Relaxed structures from a DFT study of these cases:
- tetrakis(dimethylamido)hafnium adsorbed on 4H-SiC(0001), with one OH on each top Si atom
- the reaction O-H* + Hf(NMe2)4 → O-Hf(NMe2)3* + HNMe2 (with further changes of bonds; Hf(NMe2)4 = tetrakis(dimethylamido)hafnium) on 4H-SiC(0001), with one OH on each top Si atom

They can include metastable forms and reference structures, such as a clean host or a free molecule. Learned potentials proposed many of the starting structures, and made any amorphous part.

A slab (C56H48HfN4O12Si48), relaxed in r2SCAN+rVV10 with the first 36 atoms held:
169
Lattice="10.6518 0 0 -5.3259 9.2248 0 0 0 32.5" pbc="T T F"
H 0 0 6
H 5.326 0 6
H 2.663 1.538 6
H 7.989 1.538 6
H 0 3.075 6
H 5.326 3.075 6
H -2.663 4.613 6
H 2.663 4.613 6
H 0 6.15 6
H 5.326 6.15 6
H -2.663 7.688 6
H 2.663 7.688 6
C 0 0 7.098
C 5.326 0 7.098
C 2.663 1.537 7.098
C 7.989 1.537 7.098
C 0 3.075 7.098
C 5.326 3.075 7.098
C -2.663 4.612 7.098
C 2.663 4.612 7.098
C 0 6.15 7.098
C 5.326 6.15 7.098
C -2.663 7.687 7.098
C 2.663 7.687 7.098
Si 3.551 0 7.729
Si 8.876 0 7.729
Si 0.888 1.537 7.729
Si 6.214 1.537 7.729
Si -1.775 3.075 7.729
Si 3.551 3.075 7.729
Si 0.888 4.612 7.729
Si 6.214 4.612 7.729
Si -1.775 6.15 7.729
Si 3.551 6.15 7.729
Si -4.438 7.687 7.729
Si 0.888 7.687 7.729
C 3.55 0 9.617
C 8.877 0.002 9.616
C 0.887 1.539 9.618
C 6.215 1.535 9.617
C -1.775 3.077 9.618
C 3.552 3.075 9.615
C 0.887 4.611 9.617
C 6.216 4.611 9.617
C -1.775 6.151 9.618
C 3.552 6.15 9.615
C -4.438 7.687 9.618
C 0.887 7.685 9.617
Si 0 0.001 10.246
Si 2.663 1.539 10.245
Si 7.99 1.539 10.247
Si 5.328 3.072 10.243
Si -2.661 4.615 10.25
Si 2.663 4.612 10.242
Si -0.001 6.147 10.249
Si 5.328 6.148 10.245
Si -2.663 7.688 10.249
Si 2.664 7.689 10.241
Si -0.001 9.221 10.245
Si -0.001 3.076 10.251
C 2.662 1.542 12.127
C 7.99 1.542 12.131
C -0.003 3.075 12.138
C 5.328 3.069 12.125
C -2.659 4.618 12.136
C 2.664 4.614 12.121
C -0.001 6.144 12.134
C 5.329 6.146 12.128
C -2.663 7.69 12.135
C 2.665 7.692 12.119
C -5.325 9.224 12.129
C -0.002 9.218 12.127
Si 1.776 0.006 12.765
Si 7.1 0.003 12.756
Si -0.886 1.534 12.771
Si 4.438 1.531 12.757
Si 1.774 3.081 12.764
Si 7.103 3.084 12.765
Si -0.888 4.61 12.786
Si 4.438 4.605 12.754
Si -3.548 6.153 12.773
Si 1.779 6.155 12.755
Si -0.887 7.679 12.771
Si 4.439 7.683 12.755
C 7.103 0.01 14.642
C 4.442 1.523 14.647
C 4.445 4.594 14.64
C 1.788 6.164 14.632
C 4.445 7.674 14.642
C 1.781 0.018 14.658
C 9.769 1.525 14.668
C 1.778 3.091 14.654
C 7.108 3.094 14.655
C -0.883 4.605 14.694
C -3.543 6.162 14.672
C -0.883 7.672 14.666
Si 5.337 3.057 15.249
Si 2.677 4.634 15.248
Si 5.331 6.131 15.248
Si 2.677 7.702 15.248
Si 2.675 1.56 15.26
Si 7.993 1.55 15.254
Si 0.012 3.061 15.291
Si -2.652 4.627 15.302
Si 0.029 6.144 15.294
Si -2.651 7.706 15.27
Si -5.315 9.205 15.261
Si 0.012 9.211 15.255
O 2.769 1.646 16.914
O 8.038 1.603 16.896
O 0.18 3.001 16.926
O 5.422 2.982 16.902
O 2.776 4.73 16.901
O 5.381 6.047 16.896
O 0.294 6.134 16.895
O -2.571 7.794 16.923
O 2.798 7.796 16.9
O -5.222 9.098 16.913
O 0.102 9.172 16.909
O -2.617 4.666 16.969
H 7.219 1.96 17.273
H 1.972 2.054 17.294
H 4.611 2.618 17.294
H 1.974 5.161 17.252
H 4.559 5.673 17.258
H 1.982 8.135 17.3
H -3.385 8.169 17.3
H 4.618 8.721 17.292
H -0.716 8.841 17.312
H 7.184 4.946 17.361
H -0.587 2.807 17.504
H -0.301 6.112 17.721
H 5.958 6.888 19.04
H 0.187 1.124 19.099
H 4.707 4.648 19.119
H 8.327 0.928 19.193
H 1.543 6.227 19.186
H -1.589 7.97 19.239
H 0.168 8.105 19.31
N -0.567 6.129 19.355
N -1.174 2.687 19.504
H 0.935 2.658 19.532
H 0.911 4.62 19.521
H 5.609 3.22 19.61
C 0.085 2.007 19.744
H 7.407 2.315 19.744
N 6.724 5.003 19.654
C 0.77 5.681 19.748
C -0.695 7.541 19.691
C 5.48 4.285 19.809
Hf -1.936 4.583 19.763
C 8.374 1.802 19.854
C 6.525 6.431 19.861
H -3.166 6.956 19.922
H 0.169 1.668 20.788
H 5.081 4.397 20.83
H 0.966 5.839 20.817
H 5.994 6.635 20.803
H -0.736 7.702 20.778
H 8.442 1.458 20.897
H 0.118 3.817 21.81
N -1.846 4.593 21.798
H 6.866 5.267 22.237
C -0.667 4.126 22.502
C 7.781 4.97 22.746
H -0.9 3.263 23.144
H -0.245 4.906 23.155
H 7.535 4.133 23.418
H -2.55 5.806 23.387

A slab (C56H48HfN4O12Si48), relaxed in r2SCAN+rVV10 with the first 36 atoms held:
169
Lattice="10.6518 0 0 -5.3259 9.2248 0 0 0 32.5" pbc="T T F"
H 0 0 6
H 5.326 0 6
H 2.663 1.538 6
H 7.989 1.538 6
H 0 3.075 6
H 5.326 3.075 6
H -2.663 4.613 6
H 2.663 4.613 6
H 0 6.15 6
H 5.326 6.15 6
H -2.663 7.688 6
H 2.663 7.688 6
C 0 0 7.098
C 5.326 0 7.098
C 2.663 1.537 7.098
C 7.989 1.537 7.098
C 0 3.075 7.098
C 5.326 3.075 7.098
C -2.663 4.612 7.098
C 2.663 4.612 7.098
C 0 6.15 7.098
C 5.326 6.15 7.098
C -2.663 7.687 7.098
C 2.663 7.687 7.098
Si 3.551 0 7.729
Si 8.876 0 7.729
Si 0.888 1.537 7.729
Si 6.214 1.537 7.729
Si -1.775 3.075 7.729
Si 3.551 3.075 7.729
Si 0.888 4.612 7.729
Si 6.214 4.612 7.729
Si -1.775 6.15 7.729
Si 3.551 6.15 7.729
Si -4.438 7.687 7.729
Si 0.888 7.687 7.729
C 3.551 0.001 9.616
C 8.877 0.001 9.617
C 0.888 1.537 9.617
C 6.214 1.536 9.617
C -1.775 3.076 9.617
C 3.551 3.076 9.616
C 0.888 4.611 9.617
C 6.215 4.611 9.617
C -1.775 6.151 9.617
C 3.551 6.151 9.616
C -4.438 7.687 9.617
C 0.888 7.685 9.617
Si 0 -0.001 10.247
Si 2.663 1.539 10.245
Si 7.99 1.539 10.247
Si 0 3.073 10.248
Si 5.327 3.073 10.245
Si -2.662 4.614 10.247
Si 2.663 4.614 10.245
Si 0 6.148 10.247
Si 5.327 6.148 10.245
Si -2.663 7.689 10.246
Si 2.663 7.689 10.245
Si 0 9.222 10.245
C 2.663 1.542 12.127
C 7.99 1.542 12.131
C 0 3.07 12.132
C 5.327 3.071 12.127
C -2.662 4.617 12.131
C 2.663 4.616 12.128
C 0 6.144 12.131
C 5.327 6.145 12.128
C -2.663 7.692 12.13
C 2.663 7.691 12.127
C 0 9.219 12.128
C 5.326 9.222 12.131
Si 1.776 0.007 12.763
Si 7.101 0.005 12.762
Si 4.439 1.531 12.76
Si 9.765 1.533 12.77
Si 1.775 3.081 12.764
Si 7.102 3.082 12.765
Si -0.887 4.605 12.769
Si 4.439 4.606 12.762
Si -3.55 6.156 12.765
Si 1.776 6.156 12.763
Si -0.887 7.68 12.765
Si 4.438 7.681 12.762
C 4.444 1.521 14.648
C 1.781 0.019 14.655
C 7.106 0.015 14.651
C 9.769 1.523 14.668
C 1.78 3.092 14.655
C 7.107 3.093 14.657
C -0.882 4.594 14.664
C 4.444 4.596 14.652
C -3.545 6.168 14.656
C 1.782 6.166 14.653
C -0.882 7.669 14.658
C 4.443 7.67 14.652
Si 2.677 1.559 15.26
Si 7.997 1.556 15.267
Si 0.013 3.056 15.281
Si 5.337 3.055 15.26
Si -2.65 4.634 15.269
Si 2.676 4.631 15.262
Si 0.014 6.13 15.271
Si 5.337 6.13 15.262
Si -2.651 7.708 15.264
Si 2.674 7.706 15.261
Si -5.314 9.203 15.262
Si 0.012 9.207 15.257
O 2.786 1.64 16.91
O 8.07 1.617 16.913
O 0.178 3.006 16.921
O 5.422 2.975 16.909
O -2.551 4.72 16.916
O 2.788 4.707 16.912
O 0.166 6.073 16.91
O 5.43 6.055 16.913
O -2.554 7.789 16.913
O 2.78 7.786 16.912
O -5.211 9.104 16.91
O 0.111 9.148 16.908
H 7.241 1.924 17.313
H 2.002 2.049 17.313
H 4.617 2.604 17.305
H 1.984 5.068 17.32
H 7.311 5.116 17.318
H 4.632 5.672 17.312
H -3.358 8.154 17.318
H 1.985 8.163 17.32
H 4.648 8.709 17.308
H -0.705 8.818 17.316
H -0.574 5.714 17.424
H -0.573 2.721 17.468
H 0.827 1.117 18.886
H 7.258 3.467 18.904
H -0.668 7.574 18.996
H 9.045 0.5 19.062
H 1.452 6.314 19.053
H 6.023 4.662 19.294
H 1.379 2.618 19.644
C 6.619 3.836 19.713
C 0.705 1.764 19.764
N -0.67 2.205 19.912
H -2.069 6.953 19.883
C -0.98 7.042 19.904
C 9.076 1.072 19.999
H 5.917 3.026 19.973
H 1.556 4.853 20.049
N -0.362 5.733 19.984
C 1.085 5.84 19.974
H 8.053 1.404 20.204
H 1.044 1.19 20.642
Hf -1.227 4.022 20.698
H 9.368 0.379 20.804
N 7.414 4.255 20.847
H 1.453 6.443 20.819
H -0.701 7.676 20.761
H 6.005 5.611 21.646
C 6.604 4.736 21.941
H 5.899 3.967 22.294
N -0.539 3.99 22.604
H -0.728 1.903 22.778
H 7.234 5.026 22.784
H -0.216 6.056 22.772
C -0.415 2.767 23.37
C -0.123 5.145 23.369
H 0.623 2.593 23.692
H 0.924 5.061 23.695
H -1.037 2.793 24.278
H -0.734 5.272 24.275

A slab (C56H48HfN4O12Si48), relaxed in r2SCAN+rVV10 with the first 36 atoms held:
169
Lattice="10.6518 0 0 -5.3259 9.2248 0 0 0 32.5" pbc="T T F"
H 0 0 6
H 5.326 0 6
H 2.663 1.538 6
H 7.989 1.538 6
H 0 3.075 6
H 5.326 3.075 6
H -2.663 4.613 6
H 2.663 4.613 6
H 0 6.15 6
H 5.326 6.15 6
H -2.663 7.688 6
H 2.663 7.688 6
C 0 0 7.098
C 5.326 0 7.098
C 2.663 1.537 7.098
C 7.989 1.537 7.098
C 0 3.075 7.098
C 5.326 3.075 7.098
C -2.663 4.612 7.098
C 2.663 4.612 7.098
C 0 6.15 7.098
C 5.326 6.15 7.098
C -2.663 7.687 7.098
C 2.663 7.687 7.098
Si 3.551 0 7.729
Si 8.876 0 7.729
Si 0.888 1.537 7.729
Si 6.214 1.537 7.729
Si -1.775 3.075 7.729
Si 3.551 3.075 7.729
Si 0.888 4.612 7.729
Si 6.214 4.612 7.729
Si -1.775 6.15 7.729
Si 3.551 6.15 7.729
Si -4.438 7.687 7.729
Si 0.888 7.687 7.729
C 3.551 0.001 9.617
C 8.876 0.002 9.617
C 0.889 1.536 9.616
C 6.214 1.536 9.618
C -1.775 3.076 9.617
C 3.551 3.076 9.617
C 0.888 4.612 9.617
C 6.214 4.611 9.617
C -1.775 6.15 9.617
C 3.551 6.151 9.616
C -4.438 7.686 9.617
C 0.888 7.686 9.617
Si 2.664 1.539 10.246
Si 7.989 1.54 10.247
Si 0.001 3.073 10.245
Si 5.327 3.073 10.247
Si -2.663 4.613 10.247
Si 2.663 4.614 10.245
Si 0 6.149 10.246
Si 5.326 6.148 10.245
Si -2.662 7.689 10.246
Si 2.663 7.689 10.245
Si -5.326 9.223 10.245
Si 0 9.223 10.247
C 2.665 1.542 12.13
C 7.988 1.543 12.131
C 0.001 3.07 12.127
C 5.327 3.07 12.132
C -2.664 4.615 12.13
C 2.663 4.617 12.128
C 0 6.147 12.13
C 5.326 6.145 12.127
C -2.661 7.692 12.13
C 2.664 7.692 12.128
C 0.001 9.22 12.131
C 5.326 9.221 12.128
Si 1.775 0.006 12.762
Si 7.103 0.006 12.764
Si 4.44 1.531 12.767
Si 9.764 1.531 12.763
Si 1.776 3.081 12.763
Si 7.1 3.08 12.771
Si -0.887 4.605 12.759
Si 4.439 4.606 12.764
Si -3.551 6.156 12.761
Si 1.776 6.156 12.761
Si -0.887 7.683 12.77
Si 4.439 7.681 12.762
C -0.88 4.595 14.646
C -3.546 6.167 14.648
C 1.779 0.016 14.651
C 7.109 0.015 14.653
C 4.446 1.521 14.66
C 9.768 1.522 14.654
C 1.781 3.091 14.656
C 7.104 3.09 14.672
C 4.442 4.598 14.655
C 1.781 6.167 14.652
C -0.882 7.674 14.669
C 4.446 7.671 14.653
Si 2.676 1.552 15.258
Si 8.001 1.552 15.273
Si 0.011 3.055 15.261
Si 5.331 3.06 15.28
Si -2.647 4.636 15.255
Si 2.674 4.632 15.259
Si 0.012 6.128 15.258
Si 5.34 6.131 15.261
Si -2.655 7.706 15.269
Si 2.677 7.706 15.26
Si -5.314 9.207 15.261
Si 0.017 9.211 15.275
O 2.786 1.61 16.904
O 8.147 1.603 16.921
O 0.097 2.975 16.911
O 5.405 3.017 16.929
O -2.519 4.748 16.898
O 2.767 4.711 16.912
O 0.114 6.021 16.906
O 5.442 6.06 16.912
O -2.59 7.773 16.915
O 2.778 7.773 16.911
O -5.213 9.133 16.913
O 0.222 9.179 16.909
H 1.988 1.953 17.333
H -0.695 2.572 17.303
H 1.968 5.101 17.303
H 7.341 5.129 17.311
H -0.691 5.641 17.297
H 4.642 5.69 17.317
H -3.393 8.155 17.304
H 1.983 8.164 17.31
H 4.634 8.768 17.316
H 7.337 1.803 17.415
H 4.576 2.744 17.358
H -0.526 9.039 17.511
H 0.544 7.224 18.849
H 1.778 3.203 18.952
H 8.247 3.393 19.022
H 6.587 3.967 19.114
H -1.936 7.417 19.337
H 3.693 4.823 19.405
H 1.944 1.539 19.542
H 1.612 8.486 19.479
C 7.38 3.483 19.689
C 0.709 7.908 19.689
C 2.146 2.586 19.783
N -0.423 8.793 19.895
N 3.557 2.796 20.024
H 8.839 1.244 20.133
N 6.944 2.189 20.169
C -1.635 8.048 20.185
C 3.845 4.194 20.295
H -2.468 8.728 20.396
Hf 5.049 1.506 20.52
H 7.673 4.15 20.517
H 4.885 4.328 20.617
H 0.906 7.288 20.581
H 1.546 2.85 20.668
C 8.031 1.497 20.837
H 3.203 4.592 21.095
H -1.511 7.397 21.064
H 7.688 0.56 21.289
H 8.469 2.105 21.642
N 4.851 1.281 22.539
H 0.522 8.654 22.568
H 3.796 3.063 22.89
C 5.418 0.161 23.258
C 4.232 2.226 23.441
H -0.67 8.862 23.855
H 6.213 0.474 23.953
H 3.426 1.758 24.026
H 4.955 2.64 24.162

A slab (C56H48HfN4O12Si48), relaxed in r2SCAN+rVV10 with the first 36 atoms held:
169
Lattice="10.6518 0 0 -5.3259 9.2248 0 0 0 32.5" pbc="T T F"
H 0 0 6
H 5.326 0 6
H 2.663 1.538 6
H 7.989 1.538 6
H 0 3.075 6
H 5.326 3.075 6
H -2.663 4.613 6
H 2.663 4.613 6
H 0 6.15 6
H 5.326 6.15 6
H -2.663 7.688 6
H 2.663 7.688 6
C 0 0 7.098
C 5.326 0 7.098
C 2.663 1.537 7.098
C 7.989 1.537 7.098
C 0 3.075 7.098
C 5.326 3.075 7.098
C -2.663 4.612 7.098
C 2.663 4.612 7.098
C 0 6.15 7.098
C 5.326 6.15 7.098
C -2.663 7.687 7.098
C 2.663 7.687 7.098
Si 3.551 0 7.729
Si 8.876 0 7.729
Si 0.888 1.537 7.729
Si 6.214 1.537 7.729
Si -1.775 3.075 7.729
Si 3.551 3.075 7.729
Si 0.888 4.612 7.729
Si 6.214 4.612 7.729
Si -1.775 6.15 7.729
Si 3.551 6.15 7.729
Si -4.438 7.687 7.729
Si 0.888 7.687 7.729
C 3.55 0 9.618
C 8.877 0.003 9.615
C 0.887 1.541 9.618
C 6.214 1.534 9.617
C -1.776 3.077 9.619
C 3.553 3.074 9.614
C 0.887 4.612 9.616
C 6.216 4.611 9.619
C -1.776 6.15 9.618
C 3.552 6.151 9.615
C -4.437 7.687 9.617
C 0.886 7.684 9.617
Si 0.002 0 10.241
Si 2.663 1.539 10.244
Si 7.988 1.539 10.248
Si 5.329 3.072 10.245
Si 2.664 4.612 10.239
Si 5.328 6.148 10.245
Si -2.662 7.688 10.25
Si 2.663 7.691 10.24
Si -0.001 9.221 10.248
Si -0.002 3.079 10.25
Si -2.66 4.614 10.253
Si -0.004 6.146 10.251
C 2.663 1.542 12.127
C 7.988 1.543 12.134
C -0.005 3.08 12.138
C 5.33 3.069 12.128
C -2.66 4.617 12.142
C 2.663 4.612 12.114
C -0.004 6.143 12.135
C 5.328 6.146 12.13
C -2.66 7.689 12.136
C 2.662 7.695 12.116
C -5.323 9.223 12.121
C -0.002 9.218 12.132
Si 1.778 6.154 12.746
Si 4.436 7.686 12.746
Si 1.778 0.006 12.759
Si 7.098 0.003 12.763
Si -0.884 1.534 12.755
Si 4.438 1.531 12.761
Si 1.773 3.082 12.758
Si 7.102 3.084 12.773
Si -0.891 4.614 12.802
Si 4.435 4.602 12.751
Si -3.546 6.153 12.771
Si -0.884 7.676 12.782
C -0.878 1.522 14.639
C 4.44 1.524 14.65
C 1.775 3.091 14.649
C 4.44 4.59 14.638
C 1.795 6.16 14.604
C 4.443 7.68 14.635
C 1.782 0.016 14.654
C 7.101 0.009 14.661
C 7.105 3.092 14.674
C -0.889 4.608 14.725
C -3.544 6.16 14.671
C -0.879 7.666 14.675
Si 8.003 1.547 15.24
Si 2.668 4.637 15.242
Si 5.321 6.132 15.219
Si 2.672 7.684 15.24
Si 5.336 9.206 15.24
Si 2.672 1.56 15.254
Si 0.01 3.057 15.272
Si 5.328 3.055 15.265
Si -2.664 4.628 15.322
Si -2.646 7.705 15.265
Si 0.002 9.208 15.276
Si 0.057 6.146 15.353
O 2.746 1.643 16.912
O 8.189 1.615 16.873
O 0.075 2.916 16.932
O 5.369 2.997 16.921
O 2.687 4.724 16.897
O 5.387 6.03 16.872
O 0.315 6.137 16.926
O 2.782 7.694 16.894
O -2.617 7.804 16.926
O -5.248 9.111 16.902
O 0.025 9.19 16.927
O 7.838 4.717 17.02
H -0.659 2.349 17.23
H 1.861 5.203 17.161
H 6.975 5.175 17.184
H 4.589 5.618 17.242
H -3.413 8.263 17.246
H 1.965 2.092 17.276
H 4.589 2.535 17.272
H 1.911 7.497 17.285
H -0.759 8.745 17.283
H 4.621 8.668 17.265
H 7.496 2.032 17.407
H -0.464 5.554 18.122
H 9.257 1.012 18.874
H 6.883 0.586 19.038
H 5.13 7.178 18.973
H 0.787 3.908 19.179
N -0.687 5.407 19.162
H -1.769 7.22 19.262
H -0.02 7.408 19.29
H -3.831 7.579 19.256
H 4.386 4.74 19.353
H 5.774 1.875 19.466
N 7.814 2.406 19.549
H -0.72 2.464 19.615
Hf 7.994 4.433 19.576
H 1.381 5.518 19.587
N 6.33 5.567 19.609
C 5.992 6.97 19.617
C 6.742 1.441 19.714
C 9.103 1.745 19.674
C 0.545 4.822 19.719
C -0.846 6.79 19.659
C 5.22 4.754 20.071
H 5.529 3.712 20.217
H 9.2 1.219 20.636
H 5.734 7.309 20.633
H 6.705 1.055 20.744
H -0.864 6.804 20.748
H 0.42 4.615 20.784
H 4.839 5.109 21.04
N -2.323 4.629 21.592
H -3.198 6.541 21.75
H -1.33 2.798 21.925
C -2.744 5.774 22.375
C -1.694 3.665 22.47
H -1.895 6.233 22.908
H -0.838 4.106 23.007
H 7.175 5.487 23.145
H 8.257 3.306 23.239

A slab (C56H48HfN4O12Si48), relaxed in r2SCAN+rVV10 with the first 36 atoms held:
169
Lattice="10.6518 0 0 -5.3259 9.2248 0 0 0 32.5" pbc="T T F"
H 0 0 6
H 5.326 0 6
H 2.663 1.538 6
H 7.989 1.538 6
H 0 3.075 6
H 5.326 3.075 6
H -2.663 4.613 6
H 2.663 4.613 6
H 0 6.15 6
H 5.326 6.15 6
H -2.663 7.688 6
H 2.663 7.688 6
C 0 0 7.098
C 5.326 0 7.098
C 2.663 1.537 7.098
C 7.989 1.537 7.098
C 0 3.075 7.098
C 5.326 3.075 7.098
C -2.663 4.612 7.098
C 2.663 4.612 7.098
C 0 6.15 7.098
C 5.326 6.15 7.098
C -2.663 7.687 7.098
C 2.663 7.687 7.098
Si 3.551 0 7.729
Si 8.876 0 7.729
Si 0.888 1.537 7.729
Si 6.214 1.537 7.729
Si -1.775 3.075 7.729
Si 3.551 3.075 7.729
Si 0.888 4.612 7.729
Si 6.214 4.612 7.729
Si -1.775 6.15 7.729
Si 3.551 6.15 7.729
Si -4.438 7.687 7.729
Si 0.888 7.687 7.729
C 3.551 0.001 9.617
C 8.876 0.001 9.617
C 0.888 1.536 9.617
C 6.214 1.537 9.617
C -1.775 3.076 9.617
C 3.551 3.077 9.617
C 0.887 4.611 9.617
C 6.214 4.611 9.616
C -1.775 6.151 9.617
C 3.55 6.151 9.617
C -4.438 7.686 9.616
C 0.888 7.686 9.617
Si 2.663 1.54 10.246
Si 7.988 1.539 10.247
Si 0 3.073 10.246
Si 5.326 3.073 10.246
Si -2.663 4.614 10.245
Si 2.663 4.614 10.247
Si 0.001 6.148 10.247
Si 5.326 6.148 10.246
Si -2.663 7.689 10.246
Si 2.663 7.689 10.247
Si 0 9.223 10.248
Si 5.326 9.223 10.245
C 2.663 1.543 12.129
C 7.989 1.541 12.131
C 0 3.07 12.13
C 5.326 3.071 12.128
C -2.663 4.617 12.128
C 2.663 4.617 12.13
C 0.001 6.145 12.13
C 5.326 6.145 12.129
C -2.662 7.692 12.128
C 2.663 7.692 12.131
C 0.001 9.22 12.132
C 5.325 9.22 12.128
Si 1.775 0.006 12.761
Si 7.101 0.005 12.77
Si 4.438 1.532 12.763
Si 9.765 1.53 12.764
Si 1.775 3.082 12.765
Si 7.101 3.082 12.763
Si -0.888 4.606 12.765
Si 4.439 4.606 12.764
Si -3.55 6.156 12.763
Si 1.776 6.158 12.767
Si -0.887 7.68 12.765
Si 4.438 7.681 12.765
C 1.78 0.016 14.651
C 7.106 0.016 14.666
C 4.443 1.523 14.654
C 9.77 1.519 14.655
C 1.78 3.093 14.659
C 7.106 3.094 14.654
C -0.883 4.595 14.656
C 4.443 4.596 14.655
C -3.545 6.166 14.654
C 1.781 6.168 14.66
C -0.882 7.669 14.657
C 4.442 7.67 14.656
Si 2.675 1.556 15.261
Si 8 1.56 15.262
Si 0.011 3.054 15.264
Si 5.337 3.057 15.263
Si -2.651 4.633 15.264
Si 2.674 4.634 15.27
Si 0.013 6.129 15.266
Si 5.339 6.131 15.263
Si -2.651 7.707 15.262
Si 2.675 7.706 15.278
Si -5.313 9.203 15.263
Si 0.009 9.207 15.267
O 2.777 1.62 16.912
O 8.104 1.657 16.909
O 0.107 2.972 16.913
O 5.443 2.981 16.914
O -2.554 4.708 16.915
O 2.805 4.704 16.912
O 0.12 6.038 16.913
O 5.449 6.059 16.913
O -2.562 7.787 16.911
O 2.826 7.758 16.92
O -5.204 9.122 16.912
O 0.091 9.142 16.914
H 1.966 1.957 17.324
H 7.313 2.05 17.312
H -0.693 2.602 17.318
H 4.648 2.606 17.326
H 7.301 5.09 17.318
H -0.667 5.641 17.319
H 4.644 5.706 17.325
H -3.366 8.156 17.31
H 4.665 8.716 17.319
H -0.735 8.835 17.32
H 2.05 5.092 17.384
H 2.064 8.057 17.442
H 8.806 0.394 18.876
H -0.612 7.285 18.921
H 1.861 3.34 18.974
H 6.385 1.047 19.072
H 4.035 4.556 19.098
H -1.92 6.177 19.338
C -1.314 7.014 19.719
H 4.038 8.161 19.71
C 3.377 9.029 19.795
C 1.585 3.813 19.926
H 0.499 3.929 19.937
H -1.994 7.87 19.86
C 6.437 0.538 20.044
N 2.003 8.615 20.009
C 3.682 4.96 20.056
N 2.238 5.096 20.086
H 4.171 5.929 20.211
H 5.419 0.231 20.301
H 9.073 0.427 20.625
H 1.864 3.113 20.73
H 6.76 1.279 20.792
H 4.043 4.284 20.848
Hf 1.416 6.819 20.818
N -0.603 6.67 20.932
H -2.094 5.427 21.763
C -1.491 6.314 22.012
H -2.196 7.128 22.244
N 2.075 6.838 22.737
H 2.516 4.794 22.89
H -0.919 6.094 22.915
H 1.77 8.91 22.925
C 2.56 5.704 23.492
C 2.132 8.061 23.512
H 3.603 5.847 23.815
H 3.159 8.292 23.834
H 1.963 5.537 24.401
H 1.514 7.995 24.42
